Relaxed structures from a DFT study of B on Si's site at the 30° Shockley partial in Si (Fd-3m)

They can include metastable forms and reference structures, such as a clean host or a free molecule. Learned potentials proposed many of the starting structures, and made any amorphous part.

The defect in the perfect supercell (BSi575, charge +1), relaxed in r2SCAN:
576
Lattice="20.0042 -18.8602 0 20.0042 18.8602 0 0 0 15.3993" pbc="T T T"
Si 17.781 -12.577 -0.002
Si 24.453 -12.57 -0.001
Si 11.114 -10.218 -0.002
Si 13.336 -9.433 -0.001
Si 20.006 -9.431 -0.001
Si 20.01 -7.071 -0.001
Si 8.888 -6.289 -0.001
Si 15.56 -6.287 -0.001
Si 22.234 -6.288 0.001
Si 15.56 -3.926 -0.001
Si 22.231 -3.929 0.001
Si 28.912 -3.941 0.002
Si 4.443 -3.145 -0.001
Si 11.112 -3.143 -0.001
Si 17.782 -3.141 0.001
Si 24.455 -3.147 0.002
Si 11.113 -0.782 -0.001
Si 17.781 -0.78 0.001
Si 24.453 -0.788 0.002
Si 6.667 0.001 -0.001
Si 13.335 0.004 0.001
Si 20.004 0.002 0.003
Si 26.676 -0.008 0.002
Si 13.335 2.365 0.001
Si 20.003 2.361 0.003
Si 26.674 2.352 0.001
Si 8.89 3.149 -0.001
Si 22.226 3.144 0.004
Si 28.898 3.132 0.001
Si 15.555 3.153 0.003
Si 8.894 5.511 -0.001
Si 15.553 5.515 0.002
Si 22.224 5.503 0.003
Si 28.896 5.494 0
Si 11.112 6.299 0.001
Si 17.776 6.294 0.004
Si 24.448 6.285 0.002
Si 31.118 6.281 0
Si 24.447 8.644 0.001
Si 17.772 8.654 0.001
Si 19.996 9.433 0.003
Si 26.67 9.426 0
Si 19.994 11.792 0.001
Si 26.669 11.787 -0.001
Si 22.219 12.573 0.002
Si 22.224 14.932 -0.001
Si 17.771 15.711 -0.001
Si 18.892 -15.719 1.923
Si 18.895 -13.36 1.922
Si 25.563 -13.356 1.923
Si 14.448 -12.579 1.923
Si 21.118 -12.573 1.923
Si 14.449 -10.218 1.923
Si 21.121 -10.214 1.923
Si 27.79 -10.209 1.923
Si 16.672 -9.432 1.924
Si 23.344 -9.429 1.923
Si 30.011 -9.422 1.921
Si 10.001 -7.073 1.924
Si 16.673 -7.071 1.923
Si 23.358 -7.071 1.919
Si 30.014 -7.059 1.917
Si 12.224 -6.288 1.924
Si 18.896 -6.286 1.925
Si 25.587 -6.29 1.914
Si 32.241 -6.299 1.86
Si 5.555 -3.929 1.923
Si 12.225 -3.927 1.923
Si 18.895 -3.926 1.925
Si 25.569 -3.932 1.925
Si 32.222 -3.94 1.916
Si 27.792 -3.153 1.923
Si 34.446 -3.155 1.919
Si 7.777 -3.144 1.924
Si 14.447 -3.142 1.925
Si 21.118 -3.143 1.926
Si 1.108 -0.787 1.922
Si 7.779 -0.783 1.923
Si 14.447 -0.781 1.925
Si 21.116 -0.784 1.927
Si 27.789 -0.794 1.925
Si 34.451 -0.794 1.922
Si 3.331 -0.002 1.923
Si 10.001 0.003 1.924
Si 16.669 0.005 1.927
Si 23.34 -0.002 1.928
Si 30.017 -0.029 1.913
Si 36.671 -0.006 1.924
Si 30.012 2.337 1.919
Si 3.334 2.358 1.922
Si 10.002 2.365 1.923
Si 16.667 2.366 1.927
Si 23.338 2.357 1.928
Si 36.675 2.354 1.923
Si 5.556 3.144 1.924
Si 18.891 3.148 1.928
Si 25.562 3.139 1.927
Si 32.23 3.133 1.923
Si 12.223 3.152 1.926
Si 12.223 5.514 1.923
Si 18.888 5.508 1.928
Si 25.56 5.499 1.926
Si 32.23 5.495 1.923
Si 7.78 6.291 1.925
Si 14.437 6.318 1.918
Si 21.112 6.289 1.929
Si 27.784 6.28 1.926
Si 21.11 8.648 1.927
Si 27.783 8.641 1.924
Si 14.427 8.687 1.903
Si 16.658 9.439 1.926
Si 23.334 9.429 1.927
Si 30.005 9.426 1.924
Si 16.627 11.797 1.901
Si 23.332 11.789 1.925
Si 18.861 12.572 1.916
Si 25.556 12.571 1.925
Si 18.885 14.931 1.922
Si 21.109 15.714 1.924
Si 20.004 -16.503 3.848
Si 22.226 -15.718 3.848
Si 15.561 -13.361 3.848
Si 22.229 -13.359 3.848
Si 17.783 -12.575 3.848
Si 24.451 -12.573 3.849
Si 11.114 -10.219 3.848
Si 17.785 -10.215 3.847
Si 24.454 -10.214 3.849
Si 13.337 -9.433 3.849
Si 20.008 -9.43 3.849
Si 13.338 -7.072 3.848
Si 20.013 -7.071 3.846
Si 26.68 -7.07 3.85
Si 8.887 -6.289 3.85
Si 15.562 -6.287 3.85
Si 22.239 -6.288 3.846
Si 28.902 -6.29 3.849
Si 8.89 -3.928 3.848
Si 15.56 -3.926 3.849
Si 22.231 -3.929 3.85
Si 35.557 -3.929 3.847
Si 31.122 -3.155 3.848
Si 4.441 -3.146 3.849
Si 11.112 -3.143 3.849
Si 4.443 -0.786 3.847
Si 11.113 -0.781 3.848
Si 31.12 -0.795 3.849
Si 37.784 -0.787 3.848
Si 6.665 0 3.848
Si 33.341 -0.008 3.849
Si 6.667 2.36 3.848
Si 13.334 2.366 3.85
Si 33.342 2.352 3.849
Si 8.889 3.146 3.85
Si 28.9 3.129 3.846
Si 35.563 3.139 3.849
Si 15.553 3.159 3.849
Si 8.891 5.506 3.849
Si 15.549 5.523 3.845
Si 28.898 5.491 3.847
Si 31.119 6.28 3.849
Si 11.112 8.654 3.849
Si 17.771 8.654 3.85
Si 13.325 11.798 3.824
Si 19.983 11.792 3.843
Si 15.548 12.571 3.849
Si 22.211 12.572 3.847
Si 22.222 14.931 3.848
Si 17.775 15.714 3.85
Si 20.002 18.858 3.849
Si 26.676 -9.43 3.85
Si 28.898 -3.931 3.852
Si 17.782 -3.14 3.851
Si 24.454 -3.147 3.851
Si 17.781 -0.779 3.852
Si 24.453 -0.788 3.851
Si 13.335 0.005 3.85
Si 20.005 0.002 3.853
Si 26.677 -0.007 3.851
Si 20.002 2.362 3.853
Si 26.674 2.353 3.85
Si 22.226 3.144 3.854
Si 22.224 5.503 3.853
Si 11.111 6.294 3.852
Si 17.775 6.295 3.852
Si 24.448 6.285 3.853
Si 24.446 8.644 3.851
Si 13.333 9.44 3.85
Si 19.995 9.433 3.852
Si 26.67 9.425 3.851
Si 26.668 11.786 3.85
Si 18.893 -15.719 5.774
Si 18.895 -13.359 5.773
Si 25.562 -13.357 5.774
Si 14.449 -12.577 5.774
Si 21.117 -12.574 5.774
Si 14.45 -10.216 5.773
Si 21.119 -10.215 5.774
Si 27.786 -10.212 5.776
Si 16.673 -9.431 5.774
Si 23.342 -9.43 5.776
Si 10.002 -7.074 5.773
Si 16.677 -7.071 5.773
Si 23.345 -7.071 5.775
Si 30.009 -7.068 5.778
Si 12.225 -6.288 5.773
Si 18.902 -6.286 5.775
Si 25.567 -6.289 5.778
Si 32.231 -6.29 5.781
Si 5.553 -3.93 5.773
Si 12.225 -3.927 5.773
Si 18.896 -3.926 5.774
Si 25.565 -3.93 5.777
Si 32.228 -3.931 5.777
Si 7.776 -3.145 5.773
Si 14.447 -3.141 5.774
Si 21.119 -3.144 5.777
Si 27.787 -3.148 5.779
Si 34.45 -3.149 5.778
Si 1.109 -0.786 5.773
Si 7.778 -0.785 5.773
Si 14.447 -0.779 5.774
Si 21.118 -0.785 5.776
Si 27.787 -0.789 5.777
Si 34.452 -0.789 5.775
Si 3.332 -0.001 5.774
Si 10 0.002 5.774
Si 16.667 0.011 5.776
Si 23.342 -0.003 5.778
Si 30.01 -0.01 5.778
Si 36.673 -0.004 5.775
Si 3.334 2.358 5.773
Si 10.001 2.362 5.774
Si 16.664 2.374 5.777
Si 23.339 2.357 5.777
Si 30.009 2.35 5.775
Si 36.675 2.356 5.773
Si 5.556 3.144 5.774
Si 12.222 3.15 5.776
Si 18.889 3.15 5.778
Si 25.563 3.139 5.777
Si 32.231 3.136 5.775
Si 12.222 5.511 5.777
Si 18.886 5.51 5.778
Si 25.561 5.498 5.776
Si 32.231 5.497 5.774
Si 7.779 6.289 5.776
Si 14.442 6.299 5.779
Si 21.11 6.29 5.778
Si 27.786 6.276 5.776
Si 21.107 8.65 5.777
Si 27.784 8.638 5.774
Si 14.44 8.659 5.779
Si 10.003 9.433 5.779
Si 16.664 9.435 5.78
Si 23.331 9.43 5.776
Si 30.006 9.425 5.774
Si 16.658 11.793 5.779
Si 23.323 11.789 5.775
Si 18.881 12.573 5.778
Si 25.55 12.571 5.774
Si 18.887 14.932 5.775
Si 21.11 15.715 5.775
Si 20.005 -16.503 7.698
Si 22.226 -15.717 7.699
Si 15.561 -13.361 7.698
Si 22.229 -13.358 7.698
Si 17.783 -12.575 7.699
Si 24.451 -12.573 7.7
Si 11.114 -10.219 7.698
Si 17.785 -10.215 7.698
Si 24.454 -10.214 7.7
Si 13.337 -9.433 7.699
Si 20.008 -9.43 7.7
Si 26.676 -9.429 7.704
Si 13.338 -7.072 7.697
Si 20.014 -7.07 7.701
Si 26.68 -7.07 7.704
Si 8.887 -6.289 7.697
Si 15.562 -6.287 7.698
Si 22.24 -6.288 7.707
Si 28.902 -6.29 7.709
Si 8.89 -3.928 7.697
Si 15.56 -3.926 7.698
Si 22.232 -3.929 7.702
Si 28.898 -3.93 7.703
Si 35.557 -3.929 7.707
Si 31.122 -3.153 7.708
Si 4.441 -3.146 7.699
Si 11.112 -3.142 7.698
Si 17.783 -3.14 7.7
Si 24.455 -3.148 7.706
Si 4.443 -0.786 7.698
Si 11.113 -0.781 7.698
Si 17.781 -0.779 7.699
Si 24.454 -0.788 7.703
Si 31.12 -0.794 7.703
Si 37.784 -0.787 7.7
Si 6.666 0 7.699
Si 13.335 0.005 7.7
Si 20.005 0.002 7.702
Si 26.677 -0.006 7.706
Si 33.341 -0.008 7.703
Si 6.667 2.36 7.699
Si 13.334 2.367 7.701
Si 20.002 2.362 7.702
Si 26.675 2.353 7.702
Si 33.342 2.353 7.7
Si 8.889 3.147 7.7
Si 22.226 3.144 7.703
Si 28.9 3.128 7.706
Si 35.564 3.139 7.7
Si 15.553 3.16 7.706
Si 8.891 5.507 7.701
Si 15.548 5.524 7.711
Si 22.224 5.503 7.702
Si 28.898 5.491 7.702
Si 11.111 6.294 7.704
Si 17.775 6.295 7.706
Si 24.448 6.285 7.701
Si 31.119 6.28 7.7
Si 24.446 8.644 7.7
Si 11.112 8.655 7.708
Si 17.771 8.655 7.708
Si 13.333 9.441 7.711
Si 19.995 9.434 7.705
Si 26.67 9.425 7.699
Si 13.325 11.799 7.736
Si 19.983 11.792 7.71
Si 26.668 11.786 7.697
Si 15.548 12.572 7.71
Si 22.211 12.572 7.704
Si 22.222 14.931 7.7
Si 17.776 15.714 7.703
Si 20.002 18.858 7.699
Si 18.893 -15.719 9.624
Si 18.895 -13.359 9.623
Si 25.563 -13.356 9.624
Si 14.448 -12.579 9.624
Si 21.118 -12.573 9.625
Si 14.449 -10.217 9.623
Si 21.121 -10.214 9.624
Si 27.79 -10.209 9.629
Si 16.672 -9.431 9.624
Si 23.344 -9.429 9.628
Si 30.011 -9.421 9.638
Si 10.001 -7.073 9.622
Si 16.674 -7.071 9.623
Si 23.359 -7.07 9.632
Si 30.014 -7.058 9.638
Si 12.224 -6.288 9.623
Si 18.897 -6.286 9.625
Si 25.589 -6.29 9.644
Si 5.555 -3.929 9.622
Si 12.225 -3.927 9.622
Si 18.895 -3.926 9.624
Si 25.57 -3.932 9.629
Si 32.222 -3.938 9.637
Si 27.792 -3.152 9.635
Si 34.445 -3.154 9.637
Si 7.777 -3.144 9.623
Si 14.447 -3.141 9.624
Si 21.119 -3.143 9.627
Si 1.108 -0.787 9.624
Si 7.779 -0.783 9.623
Si 14.447 -0.78 9.624
Si 21.117 -0.784 9.626
Si 27.79 -0.794 9.629
Si 34.451 -0.794 9.628
Si 3.331 -0.001 9.624
Si 10.001 0.004 9.624
Si 16.669 0.006 9.626
Si 23.34 -0.002 9.629
Si 30.018 -0.03 9.643
Si 36.672 -0.005 9.626
Si 30.012 2.336 9.632
Si 3.334 2.358 9.623
Si 10.002 2.365 9.625
Si 16.667 2.367 9.626
Si 23.338 2.357 9.627
Si 36.675 2.355 9.624
Si 5.556 3.145 9.624
Si 18.891 3.148 9.628
Si 25.562 3.139 9.628
Si 32.23 3.133 9.627
Si 12.223 3.152 9.627
Si 12.222 5.514 9.63
Si 18.888 5.508 9.629
Si 25.56 5.499 9.626
Si 32.23 5.495 9.624
Si 7.78 6.291 9.627
Si 14.436 6.319 9.64
Si 21.112 6.289 9.628
Si 27.784 6.28 9.626
Si 21.11 8.648 9.628
Si 27.783 8.641 9.623
Si 16.657 9.44 9.634
Si 23.334 9.429 9.626
Si 30.006 9.426 9.623
Si 23.332 11.789 9.624
Si 18.86 12.573 9.639
Si 25.556 12.571 9.623
Si 18.886 14.932 9.628
Si 21.109 15.714 9.625
Si 32.24 -6.297 9.703
Si 14.426 8.688 9.656
Si 16.626 11.798 9.656
Si 20.004 -16.504 11.548
Si 22.227 -15.717 11.549
Si 15.56 -13.364 11.548
Si 22.23 -13.358 11.549
Si 17.782 -12.577 11.549
Si 11.114 -10.218 11.548
Si 17.784 -10.216 11.548
Si 13.336 -9.433 11.548
Si 20.006 -9.431 11.549
Si 13.337 -7.072 11.547
Si 20.01 -7.071 11.549
Si 8.888 -6.289 11.548
Si 15.56 -6.286 11.549
Si 8.89 -3.928 11.547
Si 15.56 -3.926 11.548
Si 4.443 -3.144 11.548
Si 11.112 -3.143 11.548
Si 4.445 -0.785 11.547
Si 11.113 -0.782 11.548
Si 17.781 -0.78 11.55
Si 6.667 0.001 11.549
Si 13.335 0.004 11.55
Si 6.669 2.362 11.548
Si 28.896 5.494 11.549
Si 31.118 6.281 11.549
Si 26.67 9.426 11.549
Si 26.669 11.786 11.548
Si 22.219 12.573 11.55
Si 22.224 14.932 11.549
Si 20 18.858 11.55
Si 24.453 -12.57 11.551
Si 24.458 -10.211 11.551
Si 26.681 -9.425 11.557
Si 26.72 -7.067 11.57
Si 22.235 -6.288 11.552
Si 28.959 -6.298 11.604
Si 22.232 -3.929 11.551
Si 28.912 -3.94 11.551
Si 35.557 -3.937 11.564
Si 31.148 -3.206 11.603
Si 17.782 -3.141 11.55
Si 24.455 -3.147 11.555
Si 24.453 -0.788 11.552
Si 31.131 -0.833 11.569
Si 37.782 -0.79 11.551
Si 20.005 0.002 11.552
Si 26.677 -0.008 11.555
Si 33.338 -0.016 11.556
Si 33.341 2.346 11.551
Si 13.335 2.365 11.55
Si 20.003 2.362 11.552
Si 26.674 2.352 11.552
Si 8.89 3.15 11.551
Si 22.226 3.144 11.553
Si 28.898 3.132 11.552
Si 35.561 3.135 11.55
Si 15.555 3.153 11.552
Si 8.894 5.511 11.552
Si 15.553 5.515 11.554
Si 22.225 5.503 11.552
Si 11.112 6.3 11.555
Si 17.776 6.295 11.555
Si 24.448 6.285 11.552
Si 24.447 8.644 11.55
Si 11.12 8.661 11.565
Si 17.772 8.655 11.556
Si 19.996 9.433 11.554
Si 13.316 9.508 11.583
Si 19.994 11.792 11.553
Si 15.48 12.566 11.584
Si 17.772 15.712 11.553
Si 13.204 11.887 11.777
Si 18.886 -15.727 13.473
Si 18.892 -13.365 13.472
Si 25.574 -13.344 13.473
Si 14.448 -12.578 13.473
Si 21.114 -12.577 13.474
Si 14.449 -10.217 13.472
Si 21.118 -10.217 13.473
Si 27.818 -10.178 13.476
Si 16.671 -9.431 13.473
Si 23.341 -9.431 13.475
Si 30.037 -9.356 13.479
Si 10.001 -7.073 13.472
Si 16.673 -7.071 13.473
Si 23.349 -7.072 13.475
Si 30.264 -6.978 13.477
Si 12.224 -6.288 13.473
Si 18.896 -6.286 13.475
Si 25.574 -6.291 13.478
B 32.225 -6.291 13.484
Si 32.231 -4.203 13.476
Si 5.555 -3.929 13.473
Si 12.225 -3.927 13.472
Si 18.895 -3.926 13.474
Si 25.571 -3.932 13.477
Si 27.796 -3.156 13.478
Si 34.393 -3.204 13.477
Si 7.777 -3.144 13.473
Si 14.447 -3.141 13.474
Si 21.118 -3.144 13.476
Si 1.112 -0.784 13.473
Si 7.779 -0.784 13.472
Si 14.447 -0.78 13.474
Si 21.117 -0.784 13.476
Si 27.789 -0.796 13.477
Si 34.432 -0.832 13.475
Si 3.334 0.003 13.473
Si 10.001 0.002 13.474
Si 16.669 0.006 13.476
Si 23.34 -0.002 13.478
Si 30.014 -0.018 13.478
Si 36.655 -0.026 13.475
Si 30.01 2.345 13.475
Si 36.667 2.34 13.473
Si 3.339 2.363 13.472
Si 10.001 2.363 13.474
Si 16.667 2.367 13.476
Si 23.338 2.357 13.477
Si 12.223 3.149 13.476
Si 18.891 3.148 13.478
Si 25.562 3.139 13.477
Si 32.23 3.135 13.475
Si 5.561 3.153 13.474
Si 12.223 5.51 13.476
Si 18.889 5.508 13.478
Si 25.56 5.499 13.476
Si 32.23 5.496 13.473
Si 7.793 6.314 13.476
Si 14.442 6.302 13.479
Si 21.112 6.289 13.478
Si 27.784 6.28 13.475
Si 21.11 8.648 13.477
Si 27.783 8.641 13.474
Si 14.43 8.663 13.478
Si 16.655 9.442 13.48
Si 23.334 9.429 13.476
Si 30.006 9.426 13.474
Si 16.654 11.804 13.478
Si 23.332 11.789 13.475
Si 18.88 12.574 13.477
Si 25.556 12.571 13.474
Si 18.89 14.933 13.475
Si 21.112 15.717 13.474
Si 13.206 11.884 15.184
Si 20.004 -16.504 15.397
Si 22.227 -15.717 15.397
Si 15.56 -13.364 15.397
Si 22.23 -13.358 15.397
Si 17.784 -10.217 15.397
Si 24.459 -10.211 15.397
Si 26.681 -9.424 15.397
Si 13.337 -7.072 15.397
Si 26.718 -7.067 15.384
Si 28.958 -6.299 15.354
Si 8.89 -3.928 15.397
Si 35.556 -3.938 15.389
Si 31.148 -3.206 15.353
Si 4.445 -0.785 15.397
Si 31.129 -0.833 15.384
Si 37.782 -0.791 15.397
Si 33.337 -0.017 15.396
Si 33.341 2.346 15.397
Si 6.669 2.362 15.397
Si 35.561 3.135 15.397
Si 11.12 8.66 15.39
Si 13.317 9.505 15.378
Si 15.481 12.564 15.376
Si 20 18.857 15.397
